Relaxed structures from a DFT study of TiCp(NMe2)3 adsorbed on α-cristobalite SiO2(101) with 4.9 single silanols per nm²

They can include metastable forms and reference structures, such as a clean host or a free molecule. Learned potentials proposed many of the starting structures, and made any amorphous part.

A slab (C11H39N3O64Si32Ti), relaxed in r2SCAN+rVV10 with the first 40 atoms held:
150
Lattice="12.8567 0 0 -2.0524 12.6918 0 0 0 32" pbc="T T F"
H 7.08 2.814 5
H 3.353 5.987 5
H -0.375 9.16 5
H 8.755 12.333 5
H 1.73 0.184 5.474
H 10.859 3.357 5.474
H 7.132 6.53 5.474
H 3.405 9.703 5.474
O 5.86 1.102 6.332
O 2.133 4.275 6.332
O 11.262 7.448 6.332
O 7.535 10.621 6.332
Si 6.589 2.542 6.355
Si 2.862 5.715 6.355
Si -0.866 8.888 6.355
Si 8.264 12.061 6.355
Si 2.254 0.294 6.843
O 9.267 0.518 6.773
Si 11.383 3.467 6.843
O 5.539 3.691 6.773
Si 7.656 6.64 6.843
O 1.812 6.864 6.773
Si 3.929 9.813 6.843
O 10.941 10.037 6.773
O 0 2.816 6.898
O 9.129 5.989 6.898
O 5.402 9.162 6.898
O 1.675 12.335 6.898
Si 5.232 0.017 7.345
O 2.383 1.84 7.29
Si 1.505 3.19 7.345
O 11.512 5.013 7.29
Si 10.634 6.363 7.345
O 7.785 8.186 7.29
Si 6.907 9.536 7.345
O 4.058 11.358 7.29
O 7.806 2.577 7.414
O 4.078 5.75 7.414
O 0.351 8.923 7.414
O 9.48 12.096 7.414
Si 1.647 8.065 7.845
Si 10.782 11.237 7.847
Si 9.104 1.717 7.853
O 10.407 2.672 7.864
Si 5.379 4.893 7.856
O 6.68 5.849 7.864
O 2.954 9.016 7.866
O -0.776 12.196 7.862
O 5.281 0.673 8.815
O 1.506 3.821 8.834
O 10.632 7.01 8.822
O 6.941 10.172 8.826
O 8.903 1.13 9.345
O 1.423 7.488 9.337
O 10.62 10.625 9.332
O 5.196 4.342 9.367
Si 4.605 0.424 10.248
O 1.771 11.697 10.204
O 0.031 2.23 10.309
Si 0.851 3.623 10.297
O 9.224 5.36 10.295
Si 9.998 6.784 10.287
O 5.521 8.509 10.27
Si 6.299 9.931 10.28
O 3.585 1.629 10.575
O -0.121 4.861 10.64
O 8.979 7.991 10.637
O 5.264 11.131 10.602
Si 9.395 1.339 10.876
Si 5.673 4.536 10.906
Si 1.939 7.701 10.851
Si -1.749 10.89 10.852
O 3.404 7.051 11.04
O 10.859 0.704 11.1
O 7.147 3.933 11.145
O -0.278 10.282 11.135
O -1.625 12.467 11.144
O 9.515 2.905 11.235
O 2.101 9.27 11.214
O 5.764 6.095 11.329
Si 1.273 10.651 11.34
O 5.753 0.426 11.388
Si 12.396 1.106 11.373
O 2.039 3.608 11.402
Si 8.7 4.289 11.401
O 11.185 6.83 11.377
Si 4.929 7.476 11.363
O 7.455 9.963 11.406
Si 3.354 2.734 11.738
Si 5.026 12.257 11.741
O 8.343 0.565 11.837
O 4.622 3.736 11.846
Si -0.366 5.971 11.803
Si 8.801 9.135 11.779
O 10.057 10.15 11.826
O 0.917 6.97 11.867
O 5.094 8.239 12.795
O 1.547 11.319 12.809
O 12.573 1.627 12.896
O 8.902 4.908 12.889
O 3.044 1.976 13.147
H 2.48 11.337 13.078
H 3.377 1.076 13.241
H 0.627 1.723 13.2
H 9.815 4.992 13.198
O -0.71 5.267 13.203
O 4.657 11.526 13.154
O 8.689 8.497 13.261
H 5.072 10.67 13.315
H 8.103 7.744 13.375
H 4.549 7.916 13.527
H 2.817 6.213 13.645
H -0.793 9.188 13.587
H 1.988 8.74 13.733
H -0.184 5.327 14.05
H 0.895 3.277 14.436
H 2.242 4.403 14.364
H 10.652 7.327 14.354
C 2.863 6.855 14.512
C 2.419 8.195 14.556
C -0.532 9.298 14.649
H 0.397 9.858 14.719
C 1.492 3.981 15.025
H -1.328 9.902 15.105
N -0.443 8.008 15.3
C 11.086 7.409 15.356
N 0.624 4.998 15.605
H 11.759 3.76 15.651
H 2.007 3.398 15.802
H 11.109 6.417 15.802
C 3.307 6.499 15.812
C 2.577 8.665 15.879
Ti 0.954 6.918 16.009
H 10.408 8.034 15.953
H 3.683 5.531 16.109
H 2.295 9.641 16.246
C -0.43 4.295 16.34
C 3.136 7.619 16.651
H 11.837 4.979 16.947
H 0.008 3.546 17.013
H 3.362 7.662 17.706
H -0.825 8.615 17.834
N 0.433 6.947 17.856
H 1.666 5.292 18.248
C -0.322 7.964 18.548
C 1.091 6.052 18.783
H -1.08 7.513 19.206
H 0.324 8.587 19.187
H 0.357 5.53 19.414
H 1.776 6.588 19.459

A slab (C11H39N3O64Si32Ti), relaxed in r2SCAN+rVV10 with the first 40 atoms held:
150
Lattice="12.8567 0 0 -2.0524 12.6918 0 0 0 32" pbc="T T F"
H 7.08 2.814 5
H 3.353 5.987 5
H -0.375 9.16 5
H 8.755 12.333 5
H 1.73 0.184 5.474
H 10.859 3.357 5.474
H 7.132 6.53 5.474
H 3.405 9.703 5.474
O 5.86 1.102 6.332
O 2.133 4.275 6.332
O 11.262 7.448 6.332
O 7.535 10.621 6.332
Si 6.589 2.542 6.355
Si 2.862 5.715 6.355
Si -0.866 8.888 6.355
Si 8.264 12.061 6.355
Si 2.254 0.294 6.843
O 9.267 0.518 6.773
Si 11.383 3.467 6.843
O 5.539 3.691 6.773
Si 7.656 6.64 6.843
O 1.812 6.864 6.773
Si 3.929 9.813 6.843
O 10.941 10.037 6.773
O 0 2.816 6.898
O 9.129 5.989 6.898
O 5.402 9.162 6.898
O 1.675 12.335 6.898
Si 5.232 0.017 7.345
O 2.383 1.84 7.29
Si 1.505 3.19 7.345
O 11.512 5.013 7.29
Si 10.634 6.363 7.345
O 7.785 8.186 7.29
Si 6.907 9.536 7.345
O 4.058 11.358 7.29
O 7.806 2.577 7.414
O 4.078 5.75 7.414
O 0.351 8.923 7.414
O 9.48 12.096 7.414
Si 9.109 1.721 7.847
Si 10.777 11.238 7.848
O 10.408 2.678 7.863
Si 5.375 4.89 7.851
O 6.679 5.845 7.866
Si 1.647 8.066 7.85
O 2.955 9.016 7.866
O -0.773 12.189 7.865
O 5.281 0.629 8.838
O 1.555 3.839 8.819
O 10.652 6.999 8.83
O 6.922 10.149 8.839
O 8.946 1.139 9.342
O 5.168 4.29 9.336
O 10.548 10.67 9.341
O 1.417 7.512 9.35
O 0.161 2.114 10.205
Si 4.646 0.347 10.29
Si 0.913 3.546 10.263
O 9.22 5.344 10.269
Si 10.017 6.752 10.291
O 5.531 8.489 10.327
Si 6.309 9.908 10.312
O 1.828 11.613 10.257
O 3.595 1.528 10.626
O -0.132 4.719 10.627
O 9.017 7.959 10.667
O 5.304 11.122 10.669
Si -1.75 10.844 10.848
Si 9.462 1.364 10.86
Si 5.682 4.464 10.86
Si 1.951 7.654 10.869
O 7.16 3.846 11.04
O 3.421 7.012 10.994
O -0.285 10.18 10.959
O 10.932 0.739 11.094
O 9.579 2.929 11.232
Si 12.482 1.09 11.347
O 5.78 6.02 11.27
O -1.594 12.402 11.254
O 5.798 0.382 11.426
O 2.08 3.559 11.385
Si 8.682 4.268 11.359
O 11.202 6.728 11.394
Si 4.946 7.406 11.383
O 2.063 9.196 11.355
O 7.494 9.942 11.413
Si 1.227 10.582 11.353
O 8.418 0.598 11.82
Si 3.382 2.67 11.752
O 4.669 3.647 11.826
Si -0.347 5.854 11.762
O 0.935 6.841 11.839
Si 8.822 9.101 11.806
Si 5.106 12.278 11.789
O 10.097 10.09 11.854
O -0.16 1.794 12.806
O 1.318 11.347 12.787
O 8.76 4.895 12.855
O 5.1 8.041 12.852
H 0.745 1.759 13.147
O 3.031 1.964 13.18
H 9.633 5.12 13.198
O -0.632 5.15 13.202
H 3.364 1.066 13.3
H -0.437 4.208 13.264
O 8.667 8.466 13.289
O 4.896 11.654 13.274
H 3.606 5.42 13.358
H 7.916 7.877 13.416
H 1.596 10.828 13.555
H 5.639 11.162 13.633
H 4.736 7.54 13.659
H 3.545 9.728 13.851
H 6.023 5.671 14.038
H 1.64 7.837 13.95
C 3.417 5.595 14.425
H 2.383 5.918 14.533
C 2.901 9.521 14.693
C 1.908 8.507 14.752
H 5.837 9.227 14.827
H 3.518 4.625 14.93
C 5.688 5.979 15.038
N 4.353 6.571 14.987
H 6.409 6.691 15.44
H 5.709 5.077 15.666
C 6.184 9.424 15.844
H 7.239 9.119 15.89
C 2.926 10.18 15.944
C 1.344 8.525 16.039
H 6.154 10.511 16.026
H 3.583 10.992 16.216
Ti 3.716 7.948 16.279
H 0.575 7.859 16.397
N 5.391 8.696 16.815
C 1.978 9.554 16.782
H 5.061 6.008 17.576
H 1.783 9.811 17.812
N 3.209 6.989 17.857
H 3.718 4.935 18.007
C 4.155 5.928 18.176
C 5.881 8.908 18.158
H 6.923 8.573 18.253
H 5.861 9.975 18.428
H 1.367 7.721 18.559
H 1.563 5.966 18.683
C 2.085 6.931 18.76
H 5.272 8.364 18.878
H 4.452 5.983 19.233
H 2.419 7.032 19.802

A slab (C11H39N3O64Si32Ti), relaxed in r2SCAN+rVV10 with the first 40 atoms held:
150
Lattice="12.8567 0 0 -2.0524 12.6918 0 0 0 32" pbc="T T F"
H 7.08 2.814 5
H 3.353 5.987 5
H -0.375 9.16 5
H 8.755 12.333 5
H 1.73 0.184 5.474
H 10.859 3.357 5.474
H 7.132 6.53 5.474
H 3.405 9.703 5.474
O 5.86 1.102 6.332
O 2.133 4.275 6.332
O 11.262 7.448 6.332
O 7.535 10.621 6.332
Si 6.589 2.542 6.355
Si 2.862 5.715 6.355
Si -0.866 8.888 6.355
Si 8.264 12.061 6.355
Si 2.254 0.294 6.843
O 9.267 0.518 6.773
Si 11.383 3.467 6.843
O 5.539 3.691 6.773
Si 7.656 6.64 6.843
O 1.812 6.864 6.773
Si 3.929 9.813 6.843
O 10.941 10.037 6.773
O 0 2.816 6.898
O 9.129 5.989 6.898
O 5.402 9.162 6.898
O 1.675 12.335 6.898
Si 5.232 0.017 7.345
O 2.383 1.84 7.29
Si 1.505 3.19 7.345
O 11.512 5.013 7.29
Si 10.634 6.363 7.345
O 7.785 8.186 7.29
Si 6.907 9.536 7.345
O 4.058 11.358 7.29
O 7.806 2.577 7.414
O 4.078 5.75 7.414
O 0.351 8.923 7.414
O 9.48 12.096 7.414
Si 9.103 1.722 7.84
O 10.41 2.671 7.866
Si 5.38 4.891 7.85
O 6.679 5.85 7.863
Si 1.649 8.063 7.854
O 2.953 9.018 7.864
Si 10.781 11.239 7.857
O -0.774 12.194 7.864
O 5.242 0.665 8.818
O 1.546 3.804 8.837
O 10.672 7.012 8.821
O 6.91 10.164 8.836
O 8.867 1.149 9.327
O 5.213 4.297 9.341
O 1.446 7.482 9.348
O 10.595 10.69 9.367
O 9.243 5.317 10.216
O 1.779 11.671 10.249
Si 4.595 0.409 10.27
O 0.121 2.143 10.291
Si 0.914 3.556 10.297
Si 10.014 6.741 10.261
O 5.474 8.525 10.3
Si 6.263 9.936 10.298
O 3.563 1.601 10.624
O -0.112 4.764 10.616
O 8.98 7.929 10.614
O 5.266 11.15 10.659
Si 9.398 1.346 10.835
Si 5.703 4.522 10.869
Si 1.946 7.674 10.878
Si 11.076 10.871 10.906
O 10.856 0.676 10.992
O 7.178 3.909 11.121
O 3.412 7.037 11.084
O -0.302 10.27 11.128
O 9.567 2.903 11.24
O 5.822 6.09 11.218
O 2.067 9.238 11.256
O 5.771 0.447 11.37
Si 12.368 1.106 11.37
O 2.066 3.571 11.43
Si 8.726 4.278 11.352
O 11.171 6.747 11.391
Si 4.945 7.437 11.385
O 7.452 9.933 11.403
Si 1.25 10.625 11.375
O -1.695 12.422 11.353
O 8.358 0.616 11.828
Si 3.41 2.728 11.785
O 4.659 3.753 11.825
Si -0.359 5.89 11.751
O 0.9 6.898 11.843
Si 8.767 9.06 11.754
O 10.039 10.052 11.841
Si 5.036 12.294 11.787
O 12.479 1.871 12.805
O 8.964 4.953 12.823
O 1.462 11.29 12.849
O 5.071 8.018 12.892
H 9.888 4.968 13.114
O 3.315 2.042 13.248
O -0.713 5.158 13.167
H 5.955 8.245 13.203
O 8.468 8.347 13.19
H 2.372 11.287 13.177
O 4.798 11.612 13.219
H 3.001 1.133 13.285
H -0.325 4.283 13.294
H 8.694 7.413 13.261
H 7.6 11.618 13.383
H 12.025 1.464 13.556
H 9.495 1.554 13.863
H 5.031 12.119 14.075
C 8.08 12.14 14.198
H 6.102 1.603 14.294
C 10.047 0.841 14.453
H 7.744 2.107 14.728
H 5.972 10.138 14.734
C 6.858 1.593 15.093
C 8.889 11.561 15.198
H 3.086 12.359 15.241
H 9.135 10.513 15.279
N 7.158 0.224 15.519
H 7.016 8.915 15.492
C 10.796 1.119 15.616
C 6.189 9.618 15.669
H 6.449 2.183 15.925
H 5.297 9.029 15.922
C 3.867 12.315 16.014
H 10.898 2.087 16.083
C 9.289 12.587 16.082
H 4.024 11.274 16.29
Ti 6.888 12.357 16.259
N 6.503 10.555 16.734
H 5.524 0.163 16.885
H 9.894 12.453 16.965
H 7.635 9.179 17.863
N 9.08 0.468 17.995
C 6.787 9.872 17.974
H 10.981 1.344 18.22
H 5.924 9.272 18.297
H 5.09 12.363 18.271
C 10.033 1.254 18.742
C 7.841 0.355 18.751
H 7.031 10.586 18.759
H 7.347 1.33 18.864
H 9.65 2.267 18.935
H 10.228 0.796 19.723
H 5.989 12.659 19.76

A slab (C11H39N3O64Si32Ti), relaxed in r2SCAN+rVV10 with the first 40 atoms held:
150
Lattice="12.8567 0 0 -2.0524 12.6918 0 0 0 32" pbc="T T F"
H 7.08 2.814 5
H 3.353 5.987 5
H -0.375 9.16 5
H 8.755 12.333 5
H 1.73 0.184 5.474
H 10.859 3.357 5.474
H 7.132 6.53 5.474
H 3.405 9.703 5.474
O 5.86 1.102 6.332
O 2.133 4.275 6.332
O 11.262 7.448 6.332
O 7.535 10.621 6.332
Si 6.589 2.542 6.355
Si 2.862 5.715 6.355
Si -0.866 8.888 6.355
Si 8.264 12.061 6.355
Si 2.254 0.294 6.843
O 9.267 0.518 6.773
Si 11.383 3.467 6.843
O 5.539 3.691 6.773
Si 7.656 6.64 6.843
O 1.812 6.864 6.773
Si 3.929 9.813 6.843
O 10.941 10.037 6.773
O 0 2.816 6.898
O 9.129 5.989 6.898
O 5.402 9.162 6.898
O 1.675 12.335 6.898
Si 5.232 0.017 7.345
O 2.383 1.84 7.29
Si 1.505 3.19 7.345
O 11.512 5.013 7.29
Si 10.634 6.363 7.345
O 7.785 8.186 7.29
Si 6.907 9.536 7.345
O 4.058 11.358 7.29
O 7.806 2.577 7.414
O 4.078 5.75 7.414
O 0.351 8.923 7.414
O 9.48 12.096 7.414
Si 5.378 4.896 7.835
Si 1.653 8.064 7.849
Si 9.105 1.721 7.858
O 10.409 2.672 7.864
O 6.68 5.849 7.864
O 2.952 9.024 7.862
Si 10.779 11.237 7.856
O -0.775 12.191 7.864
O 5.229 0.648 8.834
O 1.531 3.817 8.828
O 10.67 6.964 8.841
O 6.934 10.18 8.825
O 5.154 4.305 9.312
O 1.489 7.467 9.339
O 8.909 1.188 9.375
O 10.576 10.667 9.356
O 0.026 2.16 10.219
O 5.466 8.529 10.238
Si 4.564 0.426 10.287
Si 0.83 3.569 10.255
O 9.18 5.347 10.301
Si 10.014 6.732 10.294
Si 6.27 9.934 10.269
O 1.721 11.708 10.286
O 3.564 1.641 10.642
O -0.171 4.794 10.572
O 9.015 7.971 10.587
O 5.265 11.149 10.618
Si 5.656 4.529 10.825
Si 9.366 1.396 10.918
Si 1.954 7.702 10.873
Si 11.051 10.868 10.895
O 7.103 3.86 11.041
O -0.338 10.248 11.126
O 10.83 0.767 11.163
O 5.819 6.095 11.196
O 3.425 7.095 11.155
O 2.063 9.274 11.21
O -1.703 12.437 11.271
O 5.739 0.431 11.404
Si 12.385 1.128 11.372
O 9.466 2.944 11.363
O 1.956 3.549 11.411
Si 8.612 4.324 11.43
O 11.164 6.736 11.432
Si 4.977 7.463 11.362
O 7.423 9.921 11.404
Si 1.205 10.63 11.389
Si 8.755 9.064 11.748
Si 3.333 2.786 11.77
O 4.565 3.823 11.777
Si -0.343 5.895 11.756
O 0.893 6.936 11.812
Si 5.011 12.269 11.757
O 8.313 0.598 11.861
O 10.001 10.09 11.854
O -0.243 1.831 12.83
O 5.245 8.1 12.843
O 8.702 5.064 12.855
O 1.379 11.224 12.886
H 6.176 8.121 13.111
O 8.416 8.288 13.145
H 0.648 1.773 13.198
O 3.08 2.158 13.242
H -0.463 4.187 13.179
O -0.452 5.151 13.189
H 8.736 7.375 13.206
H 2.28 11.387 13.19
O 4.695 11.555 13.19
H 7.043 2.525 13.342
H 5.006 10.651 13.306
H 3.832 2.025 13.83
H 8.741 4.564 13.766
H 6.01 4.965 13.753
H 10.397 2.82 13.976
C 6.385 2.805 14.149
H 8.941 1.92 14.413
C 5.828 4.09 14.36
C 9.671 2.643 14.779
H 10.745 5.072 14.843
H 7.364 6.359 15.089
C 5.93 1.959 15.179
N 9.027 3.891 15.195
H 6.208 0.923 15.31
C 5.01 4.036 15.506
H 10.215 2.177 15.612
C 10.056 4.827 15.658
H 4.453 4.859 15.928
C 5.085 2.726 16.028
H 9.603 5.75 16.016
C 7.077 6.622 16.11
H 6.057 7.036 16.083
Ti 7.279 3.75 16.178
H 7.752 7.425 16.436
H 10.657 4.402 16.475
H 4.593 2.378 16.923
N 7.178 5.474 16.989
H 6.182 1.032 17.682
N 7.596 2.587 17.66
H 9.18 3.941 18.017
H 7.821 0.55 18.142
C 7.077 1.356 18.206
H 9.603 2.235 18.253
C 8.805 2.979 18.372
C 6.851 5.81 18.355
H 5.83 6.214 18.435
H 7.533 6.578 18.745
H 6.919 4.929 18.992
H 6.826 1.476 19.27
H 8.604 3.08 19.448

A slab (C11H39N3O64Si32Ti), relaxed in r2SCAN+rVV10 with the first 40 atoms held:
150
Lattice="12.8567 0 0 -2.0524 12.6918 0 0 0 32" pbc="T T F"
H 7.08 2.814 5
H 3.353 5.987 5
H -0.375 9.16 5
H 8.755 12.333 5
H 1.73 0.184 5.474
H 10.859 3.357 5.474
H 7.132 6.53 5.474
H 3.405 9.703 5.474
O 5.86 1.102 6.332
O 2.133 4.275 6.332
O 11.262 7.448 6.332
O 7.535 10.621 6.332
Si 6.589 2.542 6.355
Si 2.862 5.715 6.355
Si -0.866 8.888 6.355
Si 8.264 12.061 6.355
Si 2.254 0.294 6.843
O 9.267 0.518 6.773
Si 11.383 3.467 6.843
O 5.539 3.691 6.773
Si 7.656 6.64 6.843
O 1.812 6.864 6.773
Si 3.929 9.813 6.843
O 10.941 10.037 6.773
O 0 2.816 6.898
O 9.129 5.989 6.898
O 5.402 9.162 6.898
O 1.675 12.335 6.898
Si 5.232 0.017 7.345
O 2.383 1.84 7.29
Si 1.505 3.19 7.345
O 11.512 5.013 7.29
Si 10.634 6.363 7.345
O 7.785 8.186 7.29
Si 6.907 9.536 7.345
O 4.058 11.358 7.29
O 7.806 2.577 7.414
O 4.078 5.75 7.414
O 0.351 8.923 7.414
O 9.48 12.096 7.414
Si 5.375 4.894 7.844
Si 1.652 8.065 7.848
Si 9.106 1.72 7.858
O 10.408 2.674 7.864
O 6.681 5.844 7.865
O 2.952 9.023 7.862
Si 10.779 11.237 7.854
O -0.775 12.192 7.864
O 5.238 0.647 8.834
O 1.523 3.833 8.82
O 10.663 6.963 8.843
O 6.95 10.186 8.819
O 5.14 4.329 9.336
O 1.479 7.471 9.337
O 8.92 1.169 9.369
O 10.578 10.663 9.352
O 0.046 2.175 10.228
O 5.485 8.519 10.208
Si 4.577 0.431 10.289
Si 0.838 3.589 10.253
O 9.18 5.357 10.321
Si 10.013 6.744 10.301
Si 6.275 9.933 10.254
O 1.711 11.726 10.291
O 3.597 1.667 10.631
O -0.168 4.804 10.588
O 9.015 7.98 10.597
O 5.256 11.142 10.58
Si 9.375 1.376 10.913
Si 5.651 4.542 10.852
Si 1.953 7.713 10.866
Si 11.057 10.872 10.887
O 7.098 3.865 11.043
O 3.426 7.103 11.13
O -0.335 10.246 11.12
O 10.849 0.777 11.173
O 5.813 6.105 11.237
O 2.071 9.285 11.199
O 9.459 2.931 11.337
Si 4.973 7.482 11.349
O -1.685 12.442 11.251
O 5.75 0.419 11.406
Si 12.407 1.134 11.374
O 1.99 3.594 11.384
Si 8.613 4.309 11.421
O 11.167 6.753 11.435
O 7.422 9.936 11.394
Si 1.206 10.637 11.388
Si 5.018 12.241 11.746
Si 3.338 2.795 11.765
O 4.593 3.815 11.838
Si -0.341 5.912 11.766
O 0.899 6.95 11.815
Si 8.755 9.085 11.75
O 10.003 10.107 11.85
O 8.327 0.567 11.852
O -0.196 1.821 12.834
O 5.21 8.18 12.808
O 8.716 5.029 12.862
O 1.374 11.222 12.889
H 6.125 8.159 13.126
H 0.704 1.755 13.183
O 3.01 2.136 13.211
H -0.411 4.219 13.215
O -0.468 5.181 13.204
O 8.413 8.334 13.157
H 4.954 10.546 13.203
H 2.271 11.371 13.209
O 4.725 11.482 13.157
H 6.759 2.587 13.276
H 8.746 7.433 13.262
H 8.705 4.503 13.715
H 3.74 1.981 13.822
H 10.507 2.929 13.868
H 9.129 1.853 14.111
H 6.38 5.714 14.23
C 6.356 2.446 14.268
H 4.841 4.07 14.424
C 9.799 2.549 14.613
C 5.341 3.224 14.867
H 10.634 5.026 14.896
H 7.505 0.699 15.044
H 6.914 7.191 15.033
C 6.756 1.459 15.203
N 9.063 3.642 15.234
C 6.344 6.261 15.173
H 10.389 1.983 15.349
H 5.3 6.549 15.368
C 10.014 4.65 15.718
C 5.111 2.714 16.171
Ti 7.334 3.619 16.17
H 9.487 5.486 16.174
N 6.917 5.493 16.261
C 5.978 1.618 16.369
H 10.692 4.223 16.47
H 4.404 3.112 16.884
H 7.726 7.202 17.188
H 6.054 1.021 17.265
C 7.098 6.332 17.429
H 9.804 2.44 17.514
H 6.137 6.725 17.797
N 7.917 3.237 17.953
H 7.58 5.779 18.232
C 9.092 2.492 18.336
H 8.837 1.461 18.632
H 6.047 3.827 18.717
C 6.945 3.286 19.024
H 9.594 2.959 19.195
H 6.644 2.279 19.355
H 7.357 3.809 19.899
